Relaxed crystal structures

Nd2MgSnO6 (P21/c), relaxed in r2SCAN:
{"group": "P2_1/n", "cell": {"a": 5.539, "b": 5.748, "c": 7.948, "beta": 89.7}, "sites": [["Nd", "4e", 0.9842, 0.056, 0.2494], ["Mg", "2c", 0, 0.5, 0], ["Sn", "2b", 0.5, 0, 0], ["O", "4e", 0.1019, 0.4654, 0.2514], ["O", "4e", 0.6989, 0.2955, 0.0547], ["O", "4e", 0.7024, 0.2996, 0.4471]]}

Y2MgSnO6 (P21/c), relaxed in r2SCAN:
{"group": "P2_1/n", "cell": {"a": 5.375, "b": 5.675, "c": 7.83, "beta": 89.39}, "sites": [["Y", "4e", 0.979, 0.0653, 0.2487], ["Mg", "2c", 0, 0.5, 0], ["Sn", "2b", 0.5, 0, 0], ["O", "4e", 0.125, 0.4478, 0.2521], ["O", "4e", 0.6897, 0.3029, 0.0666], ["O", "4e", 0.692, 0.3069, 0.4377]]}

Sm2MgSnO6 (P21/c), relaxed in r2SCAN:
{"group": "P2_1/n", "cell": {"a": 5.47, "b": 5.731, "c": 7.889, "beta": 89.59}, "sites": [["Sm", "4e", 0.9819, 0.0611, 0.2493], ["Mg", "2c", 0, 0.5, 0], ["Sn", "2b", 0.5, 0, 0], ["O", "4e", 0.111, 0.459, 0.2514], ["O", "4e", 0.6944, 0.299, 0.0591], ["O", "4e", 0.6976, 0.3033, 0.4433]]}

Lu2MgSnO6 (P21/c), relaxed in r2SCAN:
{"group": "P2_1/n", "cell": {"a": 5.294, "b": 5.602, "c": 7.833, "beta": 89.05}, "sites": [["Lu", "4e", 0.9751, 0.0658, 0.2473], ["Mg", "2c", 0, 0.5, 0], ["Sn", "2b", 0.5, 0, 0], ["O", "4e", 0.1361, 0.44, 0.2537], ["O", "4e", 0.6897, 0.3039, 0.0736], ["O", "4e", 0.6897, 0.3073, 0.4336]]}

Lu2MgSnO6 (P21/c), relaxed in PBE0:
{"group": "P2_1/n", "cell": {"a": 5.301, "b": 5.598, "c": 7.855, "beta": 89.02}, "sites": [["Lu", "4e", 0.9746, 0.065, 0.247], ["Mg", "2c", 0, 0.5, 0], ["Sn", "2b", 0.5, 0, 0], ["O", "4e", 0.1352, 0.4399, 0.2549], ["O", "4e", 0.6908, 0.3021, 0.0741], ["O", "4e", 0.6919, 0.3064, 0.4339]]}

LuYMgSnO6 (P21), relaxed in r2SCAN:
{"group": "P2_1", "cell": {"a": 5.334, "b": 5.639, "c": 7.83, "beta": 89.23}, "sites": [["Y", "2a", 0.7273, 0.0655, 0.9986], ["Lu", "2a", 0.7732, 0.9343, 0.5026], ["Mg", "2a", 0.7491, 0.4999, 0.7474], ["Sn", "2a", 0.252, -0.0001, 0.7473], ["O", "2a", 0.8747, 0.4484, 0.0035], ["O", "2a", 0.6139, 0.5601, 0.4979], ["O", "2a", 0.4408, 0.3027, 0.8178], ["O", "2a", 0.0614, 0.6959, 0.6778], ["O", "2a", 0.439, 0.3072, 0.189], ["O", "2a", 0.0574, 0.6929, 0.3177]]}

LuYMgSnO6 (Pc), relaxed in r2SCAN:
{"group": "Pn", "cell": {"a": 5.335, "b": 5.639, "c": 7.831, "beta": 89.24}, "sites": [["Y", "2a", 0.978, 0.8142, 0.248], ["Lu", "2a", 0.0242, 0.6832, 0.7518], ["Mg", "2a", -0.001, 0.2506, -0.0005], ["Sn", "2a", 0.4993, 0.7499, -0.0007], ["O", "2a", 0.1345, 0.1962, 0.2526], ["O", "2a", 0.8731, 0.3083, 0.7468], ["O", "2a", 0.6844, 0.0573, 0.0688], ["O", "2a", 0.3046, 0.4509, 0.9283], ["O", "2a", 0.6867, 0.06, 0.4352], ["O", "2a", 0.3045, 0.4465, 0.5644]]}

LuYMgSnO6 (R3), relaxed in r2SCAN:
{"group": "R3", "cell": {"a": 5.492, "c": 14.273}, "sites": [["Y", "3a", 0, 0, 0.283], ["Lu", "3a", 0, 0, 0.7868], ["Mg", "3a", 0, 0, 0.005], ["Sn", "3a", 0, 0, 0.4997], ["O", "9b", 0.0549, 0.3589, 0.0706], ["O", "9b", 0.6478, 0.9373, 0.5687]]}
